Relaxed structures: Im-3m Li(100) on P63/m Nb3Te4(10-10)

10 cells of Li(100) on 3 of Nb3Te4(10-10), with [013] along [1-210]; the film is strained by −0.4% and −2.1% in the plane and +2.4% along its normal. The learned potential PET-MAD placed the film on the substrate, for up to three pairs of terminations. DFT then relaxed up to 6 Å on each side of the interface, with the rest of the substrate held and the rest of the film rigid, and the same atoms of each slab alone.

The interface (Li70Nb36Te48), relaxed in r2SCAN+rVV10:
154
Lattice="0 10.7519 0 -10.9446 0 0 0 0 43.2" pbc="T T F"
Te -10.031 3.239 7.244
Te -6.383 3.239 7.244
Te -2.735 3.239 7.244
Nb -10.032 5.915 7.24
Nb -6.384 5.915 7.24
Nb -2.736 5.915 7.24
Te -8.21 7.57 8.505
Te -4.562 7.57 8.505
Te -0.914 7.57 8.505
Nb -8.206 4.706 8.879
Nb -4.558 4.706 8.879
Nb -0.909 4.706 8.879
Te -8.21 2.136 10.508
Te -4.562 2.136 10.508
Te -0.913 2.136 10.508
Te -10.031 5.372 11.07
Te -6.383 5.372 11.07
Te -2.735 5.372 11.07
Te -10.032 9.61 11.085
Te -6.384 9.61 11.085
Te -2.736 9.61 11.085
Nb -8.21 7.571 11.569
Nb -4.562 7.571 11.569
Nb -0.913 7.571 11.569
Nb -10.033 1.538 12.516
Nb -6.384 1.538 12.516
Nb -2.736 1.538 12.516
Nb -8.208 3.838 12.728
Nb -4.56 3.838 12.728
Nb -0.912 3.838 12.728
Nb -10.033 8.547 13.671
Nb -6.384 8.547 13.671
Nb -2.736 8.547 13.671
Te -8.208 6.494 14.14
Te -4.56 6.494 14.14
Te -0.912 6.494 14.14
Te -8.208 0 14.174
Te -4.56 0 14.174
Te -0.912 0 14.174
Te -10.033 3.217 14.741
Te -6.384 3.217 14.741
Te -2.736 3.217 14.741
Nb -10.033 0.667 16.335
Nb -6.384 0.667 16.335
Nb -2.736 0.667 16.335
Te -10.033 8.653 16.677
Te -6.384 8.653 16.677
Te -2.736 8.653 16.677
Te -8.208 2.099 17.879
Te -4.56 2.099 17.879
Te -0.912 2.099 17.879
Nb -8.208 10.085 18.22
Nb -4.56 10.085 18.22
Nb -0.912 10.085 18.22
Te -8.195 7.612 19.932
Te -4.579 7.609 19.933
Te -0.917 7.592 19.909
Te -10.022 4.412 20.176
Te -2.759 4.402 20.21
Te -6.381 4.414 20.277
Te -10.03 0.058 20.393
Te -6.379 0.062 20.413
Te -2.732 0.055 20.393
Nb -0.918 2.354 20.743
Nb -4.571 2.336 20.8
Nb -8.205 2.351 20.775
Nb -10.028 6.982 21.902
Nb -2.749 6.963 21.9
Nb -6.383 7.009 21.957
Nb -8.21 9.306 22.112
Nb -4.513 9.298 22.117
Nb -0.904 9.281 22.09
Nb -10.061 3.372 22.696
Nb -2.77 3.38 22.742
Nb -6.355 3.364 22.8
Te -8.241 1.425 23.441
Te -0.925 1.408 23.395
Te -4.505 1.39 23.489
Te -0.922 5.379 23.494
Te -8.232 5.392 23.642
Te -4.585 5.382 23.728
Te -2.686 8.611 24.157
Te -10.022 8.675 24.168
Te -6.345 8.812 24.167
Li -0.985 3.244 25.346
Li -0.877 10.321 25.279
Li -2.611 6.034 25.411
Li -10.334 6.147 25.439
Li -4.397 10.197 25.357
Li -8.421 10.468 25.447
Li -6.275 1.73 25.48
Li -8.799 3.292 25.458
Li -6.47 4.839 25.709
Li -7.915 7.346 25.681
Li -3.987 3.515 26.128
Li -5.1 7.273 26.608
Li -2.154 8.338 27.01
Li -9.991 8.774 27.125
Li -2.789 0.75 27.239
Li -10.588 1.462 27.313
Li -6.403 9.992 27.382
Li -0.837 4.84 27.554
Li -8.68 5.42 27.702
Li -7.512 2.421 27.815
Li -6.056 4.786 28.705
Li -3.209 5.905 28.748
Li -5.096 1.475 28.809
Li -7.497 7.765 28.858
Li -8.643 0.109 28.954
Li -2.079 2.742 29.007
Li -4.166 9.088 28.992
Li -0.94 10.156 29.026
Li -10.881 6.967 29.066
Li -9.826 3.498 29.191
Li -3.134 0.411 30.794
Li -10.795 1.486 30.794
Li -7.512 2.562 30.794
Li -4.228 3.637 30.794
Li -0.945 4.712 30.794
Li -8.606 5.787 30.794
Li -5.323 6.862 30.794
Li -2.039 7.938 30.794
Li -9.701 9.013 30.794
Li -6.417 10.088 30.794
Li -8.608 0.415 32.517
Li -5.325 1.49 32.517
Li -2.042 2.565 32.517
Li -9.703 3.64 32.517
Li -6.42 4.716 32.517
Li -3.136 5.791 32.517
Li -10.797 6.866 32.517
Li -7.514 7.941 32.517
Li -4.231 9.016 32.517
Li -0.947 10.092 32.517
Li -3.136 0.421 34.246
Li -10.797 1.496 34.246
Li -7.514 2.572 34.246
Li -4.231 3.647 34.246
Li -0.947 4.722 34.246
Li -8.609 5.797 34.246
Li -5.325 6.872 34.246
Li -2.042 7.948 34.246
Li -9.703 9.023 34.246
Li -6.42 10.098 34.246
Li -8.612 0.424 36.134
Li -5.328 1.499 36.134
Li -2.045 2.574 36.134
Li -9.706 3.649 36.134
Li -6.423 4.724 36.134
Li -3.139 5.8 36.134
Li -10.8 6.875 36.134
Li -7.517 7.95 36.134
Li -4.234 9.025 36.134
Li -0.95 10.101 36.134

The strained slab of Im-3m Li(100) alone (Li70), relaxed in r2SCAN+rVV10:
70
Lattice="0 10.7519 0 -10.9446 0 0 0 0 24" pbc="T T F"
Li -8.602 0.439 6.697
Li -5.306 1.517 6.68
Li -2.021 2.591 6.67
Li -9.686 3.656 6.695
Li -6.398 4.735 6.684
Li -3.118 5.811 6.676
Li -10.781 6.882 6.674
Li -7.505 7.964 6.686
Li -4.216 9.038 6.672
Li -0.932 10.111 6.668
Li -2.022 7.963 8.55
Li -3.112 0.429 8.556
Li -10.809 1.5 8.57
Li -7.488 2.585 8.566
Li -4.202 3.658 8.562
Li -0.929 4.74 8.563
Li -8.586 5.814 8.562
Li -5.301 6.885 8.558
Li -9.693 9.032 8.564
Li -6.393 10.108 8.563
Li -8.588 0.429 10.275
Li -5.299 1.503 10.287
Li -2.016 2.585 10.296
Li -9.676 3.652 10.282
Li -6.396 4.73 10.282
Li -3.111 5.807 10.289
Li -10.774 6.873 10.292
Li -7.49 7.956 10.282
Li -4.202 9.029 10.289
Li -0.928 10.094 10.295
Li -3.107 0.422 11.992
Li -10.768 1.498 11.992
Li -7.485 2.573 11.992
Li -4.201 3.648 11.992
Li -0.918 4.723 11.992
Li -8.579 5.798 11.992
Li -5.296 6.873 11.992
Li -2.013 7.949 11.992
Li -9.674 9.024 11.992
Li -6.39 10.099 11.992
Li -8.581 0.426 13.716
Li -5.298 1.501 13.716
Li -2.015 2.576 13.716
Li -9.676 3.652 13.716
Li -6.393 4.727 13.716
Li -3.109 5.802 13.716
Li -10.77 6.877 13.716
Li -7.487 7.952 13.716
Li -4.204 9.028 13.716
Li -0.92 10.103 13.716
Li -3.109 0.432 15.445
Li -10.771 1.508 15.445
Li -7.487 2.583 15.445
Li -4.204 3.658 15.445
Li -0.92 4.733 15.445
Li -8.582 5.809 15.445
Li -5.298 6.884 15.445
Li -2.015 7.959 15.445
Li -9.676 9.034 15.445
Li -6.393 10.109 15.445
Li -8.585 0.435 17.332
Li -5.301 1.51 17.332
Li -2.018 2.585 17.332
Li -9.679 3.66 17.332
Li -6.396 4.736 17.332
Li -3.112 5.811 17.332
Li -10.774 6.886 17.332
Li -7.49 7.961 17.332
Li -4.207 9.037 17.332
Li -0.923 10.112 17.332
